Relaxed structures from a DFT study of the Σ15 (5-12)[11-2] symmetric tilt grain boundary in CsCl-type IrAl

They can include metastable forms and reference structures, such as a clean host or a free molecule. Learned potentials proposed many of the starting structures, and made any amorphous part.

One form of the boundary (44 Al and 44 Ir atoms), relaxed in r2SCAN:
88
Lattice="7.3328 0 0 0 6.6939 0 0 0 25.077" pbc="T T T"
Al 4.245 1.331 0.278
Ir 0.562 4.685 0.262
Ir 6.685 1.984 0.817
Al 3.019 5.336 0.846
Al 1.819 2.682 1.353
Ir 5.472 6.015 1.374
Ir 4.259 3.324 1.929
Al 0.589 6.661 1.953
Ir 3.05 0.67 2.486
Al 6.715 4.001 2.465
Ir 1.824 4.661 2.987
Al 5.483 1.32 3.079
Ir 0.636 2.007 3.485
Al 4.307 5.362 3.561
Ir 6.742 5.971 4.118
Al 3.024 2.61 4.243
Al 1.885 0.05 4.738
Ir 5.563 3.344 4.665
Ir 4.331 0.646 5.309
Al 0.658 3.905 5.387
Al 6.877 1.333 5.565
Ir 3.111 4.679 5.576
Al 4.437 2.724 6.835
Al 5.507 5.382 6.814
Ir 0.652 6.032 6.823
Ir 1.936 2.082 7.17
Al 6.852 1.347 8.083
Ir 3.181 4.723 8.075
Al 0.676 3.987 8.304
Ir 4.384 0.659 8.37
Al 1.932 0.054 8.905
Ir 5.607 3.38 9.002
Al 3.123 2.66 9.453
Ir 6.797 6.002 9.543
Ir 0.707 2.037 10.12
Al 4.368 5.394 10.105
Al 5.542 1.349 10.577
Ir 1.9 4.692 10.656
Ir 3.11 0.697 11.177
Al 6.789 4.033 11.181
Ir 4.332 3.352 11.733
Al 0.66 6.688 11.69
Al 1.895 2.711 12.293
Ir 5.537 6.045 12.283
Ir 6.771 2.009 12.801
Al 3.088 5.363 12.816
Al 4.314 1.358 13.384
Ir 0.648 4.71 13.355
Ir 1.861 0.679 13.912
Al 5.513 4.011 13.891
Al 6.744 0.033 14.492
Ir 3.073 3.37 14.468
Al 0.618 2.693 15.004
Ir 4.283 6.024 15.025
Ir 5.509 2.033 15.526
Al 1.85 5.373 15.618
Ir 6.696 4.687 16.024
Al 3.026 1.332 16.099
Ir 0.591 0.722 16.656
Al 4.309 4.084 16.782
Ir 1.77 3.35 17.203
Al 5.448 6.643 17.277
Ir 3.001 6.048 17.847
Al 6.675 2.789 17.925
Ir 4.221 2.015 18.115
Al 0.456 5.361 18.104
Ir 6.681 0.662 19.362
Al 1.826 1.312 19.353
Al 2.896 3.97 19.373
Ir 5.396 4.612 19.709
Ir 4.152 1.971 20.613
Al 0.48 5.347 20.622
Al 6.656 2.707 20.843
Ir 2.949 6.034 20.909
Al 5.401 6.64 21.443
Ir 1.726 3.314 21.541
Al 4.21 4.034 21.992
Ir 0.536 0.692 22.082
Al 2.964 1.3 22.643
Ir 6.626 4.657 22.658
Al 1.791 5.345 23.115
Ir 5.433 2.002 23.194
Al 0.544 2.661 23.719
Ir 4.222 5.996 23.715
Al 6.672 0.006 24.229
Ir 3.001 3.342 24.271
Ir 1.795 0.649 24.822
Al 5.438 3.982 24.831

One form of the boundary (46 Al and 46 Ir atoms), relaxed in r2SCAN:
92
Lattice="7.3328 0 0 0 6.6939 0 0 0 26.1454" pbc="T T T"
Ir 4.196 1.493 0.394
Al 0.527 4.836 0.353
Al 6.648 2.16 0.912
Ir 2.984 5.503 0.899
Ir 1.769 2.835 1.469
Al 5.437 6.18 1.453
Ir 0.543 0.154 1.985
Al 4.211 3.493 2.034
Ir 6.659 4.167 2.529
Al 2.998 0.819 2.576
Ir 5.461 1.495 3.097
Al 1.79 4.859 3.101
Ir 4.248 5.503 3.629
Al 0.579 2.15 3.677
Ir 3.019 2.831 4.214
Al 6.706 6.165 4.213
Ir 1.804 0.145 4.672
Al 5.454 3.507 4.82
Al 4.278 0.899 5.283
Ir 0.631 4.165 5.252
Ir 6.741 1.477 5.793
Al 3.065 4.76 5.849
Ir 5.52 5.632 6.355
Al 1.695 2.346 7.002
Ir 2.97 0.108 7.209
Ir 4.265 2.766 7.173
Al 0.647 5.943 7.243
Al 6.624 3.567 7.251
Ir 6.891 1.208 8.5
Al 3.239 4.622 8.534
Al 4.529 0.536 8.996
Ir 0.784 3.844 9.134
Al 5.581 3.22 9.603
Ir 1.929 6.527 9.699
Al 6.803 5.824 10
Ir 3.198 2.532 10.129
Al 0.74 1.839 10.665
Ir 4.412 5.224 10.736
Ir 5.633 1.175 11.244
Al 1.96 4.549 11.262
Al 3.152 0.53 11.769
Ir 6.815 3.868 11.824
Al 4.362 3.185 12.303
Ir 0.691 6.537 12.362
Ir 1.925 2.529 12.878
Al 5.589 5.873 12.894
Al 6.806 1.858 13.425
Ir 3.137 5.201 13.467
Ir 4.349 1.191 13.972
Al 0.685 4.534 13.984
Al 1.896 0.514 14.526
Ir 5.564 3.859 14.542
Al 3.122 3.201 15.107
Ir 6.79 6.54 15.058
Ir 0.674 2.527 15.601
Al 4.335 5.875 15.649
Al 5.543 1.835 16.174
Ir 1.872 5.199 16.169
Ir 3.085 1.191 16.702
Al 6.754 4.544 16.75
Al 0.627 0.529 17.286
Ir 4.313 3.863 17.287
Ir 5.529 6.549 17.744
Al 1.879 3.186 17.893
Ir 6.702 2.529 18.324
Al 3.055 5.794 18.355
Al 4.268 1.934 18.921
Ir 0.592 5.217 18.866
Ir 1.813 1.062 19.428
Al 5.638 4.348 20.074
Ir 3.068 3.928 20.246
Al 6.685 0.751 20.315
Al 0.708 3.127 20.323
Ir 4.363 6.586 20.282
Al 4.094 2.072 21.607
Ir 0.442 5.486 21.573
Al 2.803 6.158 22.069
Ir 6.549 2.85 22.207
Al 1.751 3.474 22.676
Ir 5.404 0.167 22.772
Al 0.53 0.87 23.072
Ir 4.134 4.162 23.201
Al 6.592 4.855 23.737
Ir 2.921 1.47 23.809
Al 5.373 2.145 24.335
Ir 1.7 5.519 24.317
Al 4.181 6.164 24.842
Ir 0.518 2.826 24.897
Ir 6.642 0.157 25.434
Al 2.971 3.508 25.376
Al 1.744 0.821 25.966
Ir 5.408 4.165 25.951

One form of the boundary (90 Al and 90 Ir atoms), relaxed in r2SCAN:
180
Lattice="7.3328 6.6939 0 -7.3328 6.6939 0 0 0 25.6543" pbc="T T T"
Ir -2.401 2.633 0.144
Al -6.059 5.973 0.137
Al 1.273 5.983 0.136
Ir -2.378 9.329 0.176
Al 0.063 3.319 0.682
Ir 3.713 6.631 0.684
Ir -3.599 6.663 0.685
Al 0.054 9.972 0.716
Ir 2.513 3.965 1.24
Al 6.171 7.317 1.238
Ir 2.499 10.661 1.216
Al -1.153 7.313 1.259
Al -2.351 4.671 1.735
Ir 1.3 1.312 1.754
Ir 1.283 7.966 1.816
Al 4.953 4.613 1.851
Ir 0.084 5.311 2.317
Al 3.731 8.639 2.343
Ir 0.071 11.994 2.306
Al -3.582 8.649 2.38
Ir -1.13 2.663 2.86
Al 2.54 5.945 2.902
Al -4.796 6.028 2.857
Ir -1.117 9.286 2.937
Ir -2.33 6.63 3.443
Ir 4.966 6.657 3.364
Al 1.337 3.284 3.499
Al 1.288 9.986 3.454
Al 0.157 0.686 3.908
Ir -3.535 4.013 3.862
Ir 3.789 3.941 4.015
Al 0.038 7.238 4.192
Ir 2.516 7.943 4.495
Ir -4.763 7.974 4.489
Al -1.136 4.661 4.575
Al -1.146 11.277 4.58
Ir 1.363 12.039 4.985
Ir 1.358 5.265 5.075
Al 5.034 8.772 5.093
Al -2.266 8.623 5.223
Ir 0.126 2.656 5.643
Al 3.759 5.926 5.684
Al -3.506 5.973 5.728
Ir 0.146 9.296 5.701
Ir 6.249 6.701 5.862
Al 2.651 10.041 5.867
Al -0.088 4.839 7.044
Ir -2.342 10.746 6.971
Al 2.335 3.659 7.09
Al 1.288 7.308 7.061
Ir 3.744 8.027 7.109
Ir -3.784 8.093 7.082
Al 0.152 11.461 7.099
Al -6.162 7.377 7.171
Ir -2.514 4.127 7.328
Ir -1.214 6.853 8.028
Ir 6.154 6.742 8.337
Al 2.451 10.059 8.323
Ir 0.05 2.729 8.539
Al 3.707 5.929 8.491
Al -3.711 6.05 8.507
Ir -0.01 9.384 8.578
Al -2.489 8.858 9.032
Ir 1.285 5.398 9.086
Al 4.96 8.815 9.14
Ir 1.233 12.108 9.235
Al -1.229 4.77 9.563
Al -1.262 11.363 9.642
Ir 2.438 8.024 9.719
Ir -4.896 8.072 9.72
Ir 3.641 4.057 10.236
Al -0.013 7.369 10.16
Al 0.027 0.769 10.304
Ir -3.644 4.091 10.298
Al 1.203 3.399 10.695
Ir -2.459 6.741 10.776
Ir 4.854 6.736 10.839
Al 1.175 10.068 10.774
Ir -1.232 2.764 11.335
Al 2.412 6.042 11.318
Al -4.908 6.116 11.341
Ir -1.263 9.4 11.315
Al -3.715 8.749 11.847
Ir -0.033 5.404 11.882
Al 3.636 8.733 11.857
Ir -0.041 12.086 11.913
Al 4.826 4.717 12.388
Ir 1.168 8.066 12.4
Ir 1.183 1.411 12.457
Al -2.459 4.764 12.454
Ir 2.378 4.058 13.003
Al -1.273 7.404 12.963
Al 6.059 7.415 12.964
Ir 2.401 10.755 12.971
Al -0.054 3.416 13.544
Ir 3.599 6.725 13.512
Ir -3.713 6.757 13.511
Al -0.063 10.069 13.51
Ir -2.499 2.727 14.043
Al -6.171 6.07 14.065
Al 1.153 6.075 14.086
Ir -2.513 9.423 14.067
Ir -1.283 5.422 14.643
Al 2.351 8.717 14.562
Ir -1.3 12.076 14.581
Al -4.953 8.774 14.678
Ir -0.071 1.394 15.133
Ir -0.084 8.077 15.144
Al -3.731 4.749 15.17
Al 3.582 4.738 15.207
Al -2.54 7.443 15.729
Al 4.796 7.36 15.684
Ir 1.13 10.725 15.687
Ir 1.117 4.102 15.764
Ir -4.966 6.731 16.191
Al -1.288 3.401 16.281
Ir 2.33 6.757 16.27
Al -1.337 10.104 16.326
Ir 3.535 9.374 16.689
Al -0.157 12.701 16.735
Ir -3.789 9.447 16.842
Al -0.038 6.15 17.019
Ir -2.516 5.445 17.322
Ir 4.763 5.414 17.316
Al 1.146 2.11 17.407
Al 1.136 8.727 17.402
Ir -1.363 1.348 17.812
Al -5.034 4.615 17.92
Ir -1.358 8.123 17.902
Al 2.266 4.765 18.05
Ir -0.146 4.092 18.528
Al -3.759 7.461 18.511
Ir -0.126 10.732 18.47
Al 3.506 7.415 18.555
Al -2.651 3.347 18.695
Ir -6.249 6.686 18.689
Ir 2.342 2.642 19.798
Al -0.152 1.927 19.927
Ir 3.784 5.295 19.909
Ir -3.744 5.36 19.936
Al -1.288 6.08 19.888
Al 0.088 8.549 19.871
Al -2.335 9.729 19.917
Al 6.162 6.011 19.998
Ir 2.514 9.26 20.155
Ir 1.214 6.535 20.855
Al -2.451 3.329 21.15
Ir -6.154 6.646 21.164
Al 3.711 7.338 21.334
Al -3.707 7.459 21.318
Ir 0.01 4.004 21.405
Ir -0.05 10.659 21.366
Al 2.489 4.53 21.859
Ir -1.285 7.99 21.913
Al -4.96 4.573 21.967
Ir -1.233 1.279 22.062
Al 1.229 8.617 22.39
Al 1.262 2.025 22.469
Ir 4.896 5.316 22.547
Ir -2.438 5.364 22.546
Al 0.013 6.018 22.987
Ir -3.641 9.331 23.063
Ir 3.644 9.297 23.125
Al -0.027 12.619 23.131
Al -1.203 9.989 23.522
Al -1.175 3.319 23.601
Ir 2.459 6.647 23.603
Ir -4.854 6.652 23.667
Ir 1.263 3.988 24.142
Al -2.412 7.345 24.145
Al 4.908 7.272 24.168
Ir 1.232 10.624 24.162
Ir 0.041 1.302 24.74
Al 3.715 4.639 24.675
Al -3.636 4.654 24.684
Ir 0.033 7.984 24.709
Ir -1.168 5.322 25.227
Al -4.826 8.67 25.215
Al 2.459 8.624 25.281
Ir -1.183 11.977 25.284

One form of the boundary (42 Al and 42 Ir atoms), relaxed in r2SCAN:
84
Lattice="7.3328 0 0 0 6.6939 0 0 0 24.1044" pbc="T T T"
Al 7.089 1.16 0.282
Ir 3.425 4.51 0.279
Al 5.878 5.194 0.829
Ir 2.212 1.839 0.852
Al 4.665 2.509 1.385
Ir 0.994 5.856 1.37
Ir 7.098 3.164 1.92
Al 3.46 6.522 1.945
Ir 5.905 0.514 2.485
Al 2.22 3.83 2.499
Ir 4.693 4.503 2.994
Al 1.018 1.183 3.058
Al 7.161 5.182 3.542
Ir 3.494 1.866 3.584
Ir 2.271 5.823 4.053
Al 5.905 2.502 4.306
Ir 1.041 3.217 4.701
Al 4.734 6.588 4.698
Ir 7.2 0.459 5.167
Al 3.51 3.794 5.298
Al 2.214 1.153 5.632
Ir 6.025 4.617 5.687
Al 1.106 5.015 6.597
Ir 3.504 5.856 6.647
Ir 6.471 2.212 6.989
Al 4.123 1.508 7.503
Ir 1.486 0.689 7.968
Al 5.164 4.198 7.951
Al 6.391 0.053 8.328
Ir 2.753 3.553 8.461
Al 0.35 2.88 8.989
Ir 3.942 6.21 9.193
Al 1.452 5.477 9.528
Ir 5.211 2.197 9.651
Al 2.698 1.537 10.092
Ir 6.377 4.868 10.161
Ir 0.261 0.836 10.693
Al 3.912 4.163 10.678
Ir 1.468 3.52 11.237
Al 5.159 0.178 11.262
Al 6.372 2.857 11.804
Ir 2.689 6.19 11.819
Ir 3.907 2.184 12.331
Al 0.244 5.534 12.334
Al 1.455 1.5 12.881
Ir 5.121 4.855 12.904
Ir 6.338 0.838 13.422
Al 2.668 4.185 13.437
Al 3.872 0.172 13.997
Ir 0.234 3.53 13.972
Ir 1.428 6.18 14.537
Al 5.113 2.864 14.552
Ir 2.64 2.191 15.046
Al 6.315 5.511 15.111
Al 0.172 1.512 15.594
Ir 3.839 4.828 15.636
Ir 5.062 0.871 16.106
Al 1.428 4.192 16.359
Al 2.599 0.106 16.75
Ir 6.291 3.477 16.753
Ir 0.133 6.235 17.219
Al 3.822 2.9 17.35
Ir 1.308 2.076 17.739
Al 5.118 5.54 17.684
Al 6.227 1.679 18.649
Ir 3.829 0.838 18.699
Ir 0.861 4.482 19.041
Al 3.21 5.185 19.555
Al 2.168 2.496 20.003
Ir 5.846 6.005 20.02
Al 0.941 6.641 20.38
Ir 4.58 3.141 20.513
Al 6.983 3.814 21.041
Ir 3.391 0.484 21.245
Al 5.881 1.216 21.58
Ir 2.122 4.497 21.703
Al 4.635 5.157 22.144
Ir 0.955 1.826 22.213
Al 3.421 2.531 22.73
Ir 7.072 5.858 22.745
Ir 5.865 3.174 23.289
Al 2.174 6.516 23.315
Ir 4.644 0.503 23.871
Al 0.961 3.837 23.856

The cleaved cell (44 Al and 44 Ir atoms), relaxed in r2SCAN:
88
Lattice="7.3328 0 0 0 6.6939 0 0 0 38.077" pbc="T T F"
Al 4.202 2.711 7.16
Ir 0.715 6.095 7.257
Al 5.631 5.442 7.543
Ir 1.935 1.962 7.706
Al 6.803 1.365 8.058
Ir 3.212 4.734 8.122
Al 0.716 3.969 8.489
Ir 4.431 0.7 8.646
Al 1.973 0.015 9.236
Ir 5.636 3.365 9.172
Al 3.122 2.727 9.736
Ir 6.796 6.019 9.813
Ir 0.662 2.024 10.345
Al 4.337 5.366 10.266
Al 5.55 1.349 10.807
Ir 1.882 4.701 10.861
Ir 3.104 0.694 11.432
Al 6.775 4.027 11.385
Al 0.655 0.017 11.944
Ir 4.324 3.361 11.938
Al 1.872 2.699 12.499
Ir 5.527 6.039 12.502
Ir 6.751 2.018 13.034
Al 3.08 5.365 13.038
Al 4.307 1.358 13.611
Ir 0.641 4.707 13.574
Al 5.504 4.018 14.114
Ir 1.847 0.681 14.152
Al 6.733 0.032 14.711
Ir 3.062 3.37 14.68
Al 0.608 2.693 15.229
Ir 4.274 6.024 15.246
Ir 5.499 2.036 15.75
Al 1.841 5.373 15.838
Ir 6.688 4.688 16.25
Al 3.018 1.336 16.324
Ir 0.581 0.724 16.885
Al 4.298 4.083 16.994
Ir 1.763 3.352 17.426
Al 5.443 6.648 17.495
Al 6.67 2.789 18.146
Ir 3 6.05 18.066
Ir 4.214 2.019 18.339
Al 0.451 5.363 18.327
Ir 6.678 0.665 19.582
Al 1.824 1.317 19.594
Al 2.901 3.971 19.594
Ir 5.404 4.609 19.946
Ir 4.164 1.968 20.838
Al 0.49 5.346 20.845
Al 6.671 2.705 21.067
Ir 2.956 6.032 21.121
Al 5.41 6.638 21.667
Ir 1.737 3.311 21.761
Al 4.215 4.027 22.221
Ir 0.543 0.69 22.299
Al 2.971 1.299 22.863
Ir 6.638 4.653 22.884
Al 1.8 5.34 23.34
Ir 5.448 2 23.421
Al 0.56 2.661 23.945
Ir 4.229 5.996 23.913
Al 6.685 0.002 24.453
Ir 3.011 3.336 24.493
Ir 1.792 0.647 25.026
Al 5.449 3.983 25.057
Al 4.254 1.326 25.569
Ir 0.576 4.674 25.575
Ir 6.71 1.989 26.139
Al 3.036 5.34 26.12
Ir 5.484 6.017 26.642
Al 1.82 2.658 26.683
Ir 4.258 3.328 27.216
Al 0.597 6.671 27.264
Ir 3.041 0.653 27.719
Al 6.718 3.996 27.807
Al 5.504 1.355 28.335
Ir 1.849 4.65 28.257
Al 4.356 5.341 28.834
Ir 0.684 1.996 28.898
Ir 6.816 6.023 29.427
Al 3.098 2.598 29.58
Ir 5.593 3.363 29.953
Al 1.853 6.69 30.013
Ir 4.319 0.593 30.365
Al 0.682 4.073 30.524
Ir 3.102 4.727 30.815
Al 6.582 1.339 30.917

The cleaved cell (44 Al and 44 Ir atoms), relaxed in r2SCAN:
88
Lattice="7.3328 0 0 0 6.6939 0 0 0 38.077" pbc="T T F"
Al 4.252 2.703 6.724
Ir 1.892 2.063 7.236
Al 6.818 1.329 7.634
Ir 3.198 4.733 7.731
Al 0.729 4.09 8.034
Ir 4.399 0.654 8.153
Al 1.87 6.688 8.539
Ir 5.673 3.373 8.677
Al 3.161 2.679 9.243
Ir 6.832 6.013 9.232
Ir 0.689 2.018 9.836
Al 4.398 5.358 9.76
Al 5.557 1.356 10.266
Ir 1.904 4.698 10.352
Ir 3.104 0.673 10.906
Al 6.796 4.034 10.867
Ir 4.335 3.357 11.43
Al 0.647 6.692 11.38
Al 1.886 2.694 11.972
Ir 5.525 6.038 12.005
Ir 6.76 2.007 12.507
Al 3.09 5.36 12.517
Ir 0.652 4.706 13.049
Al 4.306 1.349 13.078
Ir 1.85 0.673 13.624
Al 5.514 4.011 13.59
Al 6.738 0.029 14.185
Ir 3.068 3.363 14.165
Al 0.613 2.691 14.696
Ir 4.271 6.02 14.745
Ir 5.503 2.028 15.226
Al 1.844 5.367 15.315
Ir 6.692 4.685 15.724
Al 3.02 1.33 15.796
Ir 0.587 0.719 16.36
Al 4.299 4.078 16.469
Ir 1.765 3.344 16.905
Al 5.444 6.643 16.974
Al 6.669 2.788 17.614
Ir 2.997 6.046 17.56
Ir 4.215 2.015 17.813
Al 0.448 5.356 17.801
Ir 6.681 0.668 19.057
Al 1.827 1.318 19.06
Al 2.908 3.97 19.07
Ir 5.408 4.62 19.424
Ir 4.167 1.973 20.311
Al 0.498 5.353 20.317
Al 6.671 2.71 20.539
Ir 2.966 6.036 20.607
Al 5.416 6.645 21.144
Ir 1.739 3.317 21.235
Al 4.218 4.032 21.697
Ir 0.549 0.696 21.771
Al 2.979 1.307 22.335
Ir 6.639 4.658 22.353
Al 1.803 5.346 22.814
Ir 5.449 2.005 22.894
Al 0.559 2.666 23.411
Ir 4.234 6.001 23.404
Al 6.685 0.005 23.924
Ir 3.012 3.343 23.974
Ir 1.801 0.658 24.495
Al 5.446 3.988 24.532
Al 4.257 1.334 25.05
Ir 0.575 4.679 25.035
Ir 6.706 1.996 25.592
Al 3.038 5.349 25.606
Ir 5.486 6.016 26.131
Al 1.819 2.673 26.158
Ir 4.259 3.332 26.709
Al 0.618 6.682 26.685
Ir 3.039 0.674 27.212
Al 6.703 3.976 27.268
Ir 1.832 4.664 27.738
Al 5.507 1.336 27.791
Ir 0.648 1.984 28.333
Al 4.288 5.351 28.349
Ir 6.766 5.996 28.783
Al 3.057 2.689 29.115
Al 1.909 0.102 29.503
Ir 5.577 3.328 29.463
Ir 4.367 0.675 29.87
Al 0.663 3.973 29.973
Ir 3.075 4.799 30.42
Al 6.709 1.282 30.502
Al 5.51 5.357 31.002
Ir 0.568 5.985 31.353
